Relaxed surfaces of NiMoO4 (C2/m)

Miller indices refer to the conventional cell with roughly a = 9.5 Å, b = 8.7 Å, c = 7.6 Å, beta = 114.0°. A slab's termination, or an adsorbate's site, needn't be the most stable one. Unless it was free, the lattice is the bulk crystal's, which may come from another functional.

A (110) slab (8 Mo, 8 Ni and 32 O atoms, net moment 16 μB), relaxed in r2SCAN+U:
48
Lattice="6.5136 0 0 -2.2986 7.2957 0 0 0 25.1386" pbc="T T F"
O -0.341 3.715 7.249
O 3.995 5.362 7.237
O 0.789 0.362 7.298
O 5.158 1.42 7.314
O 2.287 2.732 7.269
O 1.366 6.344 7.263
Ni 4.213 3.281 7.497
Ni -0.561 5.799 7.491
Mo 0.671 2.211 7.724
Mo 2.981 6.863 7.721
O 0.628 2.197 9.447
O 3.027 6.859 9.443
O 4.208 3.293 9.475
O -0.572 5.816 9.468
Mo 4.073 3.234 11.196
Mo -0.432 5.875 11.188
Ni 0.542 2.163 11.432
Ni 3.096 6.944 11.429
O 2.452 2.734 11.494
O 1.189 6.377 11.483
O 0.915 0.153 11.619
O 5.016 1.646 11.608
O -0.287 4.009 11.6
O 3.944 5.094 11.613
O 0.271 2.202 13.526
O 4.502 3.286 13.538
O -0.801 5.65 13.53
O 3.3 7.143 13.519
O 1.763 4.562 13.645
Ni 1.119 0.351 13.71
O 3.026 0.919 13.656
Ni 3.673 5.133 13.707
Mo 0.142 4.061 13.943
Mo 4.647 1.42 13.951
O 1.187 0.437 15.696
O 4.787 1.479 15.671
O 0.007 4.002 15.664
O 3.587 5.099 15.692
Mo 1.233 0.433 17.418
Mo 3.544 5.085 17.414
Ni 4.776 1.496 17.648
Ni 0.002 4.014 17.641
O -0.943 5.875 17.824
O 3.426 6.933 17.84
O 2.849 0.951 17.875
O 0.22 1.934 17.902
O 4.556 3.581 17.89
O 1.928 4.564 17.869

A (110) slab (8 Mo, 8 Ni and 32 O atoms, net moment 16 μB), relaxed in r2SCAN+U:
48
Lattice="6.5136 0 0 -2.2986 7.2957 0 0 0 26.9358" pbc="T T F"
O -0.142 3.978 7.246
O 4.91 1.408 7.253
Mo 4.642 1.37 8.904
Mo 0.139 4.021 8.896
O 2.984 0.843 9.093
O 1.8 4.543 9.072
Ni 1.111 0.305 9.329
Ni 3.669 5.076 9.318
O 0.3 2.148 9.356
O 4.495 3.234 9.366
O -0.839 5.607 9.391
O 3.315 7.065 9.396
O 0.853 0.344 11.335
O 5.084 1.429 11.344
O -0.233 3.793 11.32
O 3.867 5.275 11.32
O 2.342 2.715 11.443
Ni 4.255 3.265 11.491
Ni -0.616 5.774 11.501
O 1.288 6.362 11.456
Mo 0.71 2.225 11.728
Mo 2.913 6.874 11.732
O 0.554 2.148 13.443
O 3.1 6.915 13.445
O 4.239 3.277 13.493
O -0.606 5.806 13.491
Mo 4.082 3.2 15.207
Mo -0.419 5.847 15.204
Ni 0.537 2.16 15.445
Ni 3.11 6.947 15.435
O 2.451 2.71 15.493
O 1.206 6.359 15.48
O 0.926 0.151 15.616
O 5.026 1.633 15.616
O -0.291 3.996 15.592
O 3.939 5.082 15.601
O -0.821 5.656 17.54
O 3.333 7.115 17.545
Ni 1.124 0.349 17.617
O 0.297 2.192 17.57
O 4.493 3.278 17.579
Ni 3.681 5.12 17.607
O 1.809 4.583 17.843
O 2.992 0.883 17.864
Mo 4.654 1.405 18.04
Mo 0.15 4.056 18.031
O 4.934 1.447 19.689
O -0.118 4.017 19.682

A (22-1) slab (16 Mo, 16 Ni and 64 O atoms, net moment 32 μB), relaxed in r2SCAN+U:
96
Lattice="6.5136 0 0 2.4939 14.157 0 0 0 29.0487" pbc="T T F"
O 3.813 7.916 7.355
O 7.496 7.978 7.648
Ni 5.628 8.021 7.928
O 4.246 4.382 8.325
O 5.369 9.93 8.257
Mo 2.503 8.41 8.442
O 2.538 10.149 8.843
O 5.727 6.864 9.527
O 5.09 2.019 9.554
O 2.363 2.922 9.698
Mo 5.101 10.876 9.723
O 3.948 12.314 9.735
Ni 0.478 2.561 9.802
Mo 4.028 3.547 9.766
O 2.74 7.544 9.934
Ni 8.557 11.764 9.933
O 6.64 11.614 10.023
O 6.142 4.176 10.454
O 8.367 13.696 10.49
O 3.151 0.306 10.925
Mo 5.942 5.975 11.006
O 4.743 9.782 11.028
Ni 3.763 13.93 10.958
O 3.841 4.988 11.05
Mo 4.772 0.667 11.453
O 0.369 1.599 11.534
O 7.554 6.264 11.524
Ni 2.97 6.731 11.719
O 2.12 10.862 11.675
O 4.6 2.512 12.05
O 5.002 7.084 12.183
O 1.707 3.653 12.687
O 3.71 13.094 12.718
Mo 6.598 3.057 12.798
O 2.66 8.407 12.835
Ni 4.719 8.977 12.831
Ni 3.632 4.099 12.92
O 7.373 14.13 13.039
O 5.654 4.653 13.052
O 6.635 9.546 13.061
Mo 8.277 10.064 13.161
O 3.197 5.969 13.709
O 3.994 10.56 13.868
Ni 5.233 6.324 14.148
O 6.51 2.246 14.307
O 7.139 6.892 14.309
O 8.172 11.564 14.311
Mo 3.873 12.435 14.313
O 3.641 3.264 14.742
Mo 2.258 7.232 14.736
O 4.473 8.103 14.738
O 5.505 12.775 14.739
Ni 7.412 13.343 14.901
O 2.137 9.107 15.18
O 2.934 13.698 15.34
Mo 4.368 9.603 15.887
O 4.497 0.857 15.996
O 5.271 5.537 16.01
O 6.009 10.121 15.988
Ni 6.519 1.411 16.129
Ni 7.926 10.69 16.218
O 3.472 11.26 16.214
Mo 3.553 2.453 16.251
O 2.421 6.573 16.331
O 1.931 1.857 16.362
O 7.643 12.583 16.866
O 5.551 2.998 16.998
Ni 3.161 12.936 17.33
O 4.012 8.805 17.373
O 3.269 3.911 17.515
O 5.091 13.403 17.525
Mo 5.379 4.843 17.596
O 6.31 0.522 17.998
O 7.902 9.885 18.02
Mo 6.703 13.692 18.043
O 7 5.204 18.124
Ni 2.368 5.737 18.091
O 4.009 1.334 18.595
O 4.278 5.971 18.559
O 6.005 8.053 19.026
Ni 4.088 7.903 19.116
O 3.392 12.123 19.115
Ni 3.16 2.949 19.246
Mo 6.123 1.963 19.283
O 2.183 7.353 19.314
Mo 7.544 8.791 19.326
O 1.275 2.588 19.35
O 5.061 3.491 19.495
O 6.917 12.803 19.522
O 3.593 9.518 20.206
Mo 3.629 11.257 20.607
O 5.905 1.128 20.724
O 7.276 9.737 20.792
Ni 7.017 11.646 21.121
O 5.149 11.689 21.401
O 2.318 11.751 21.693
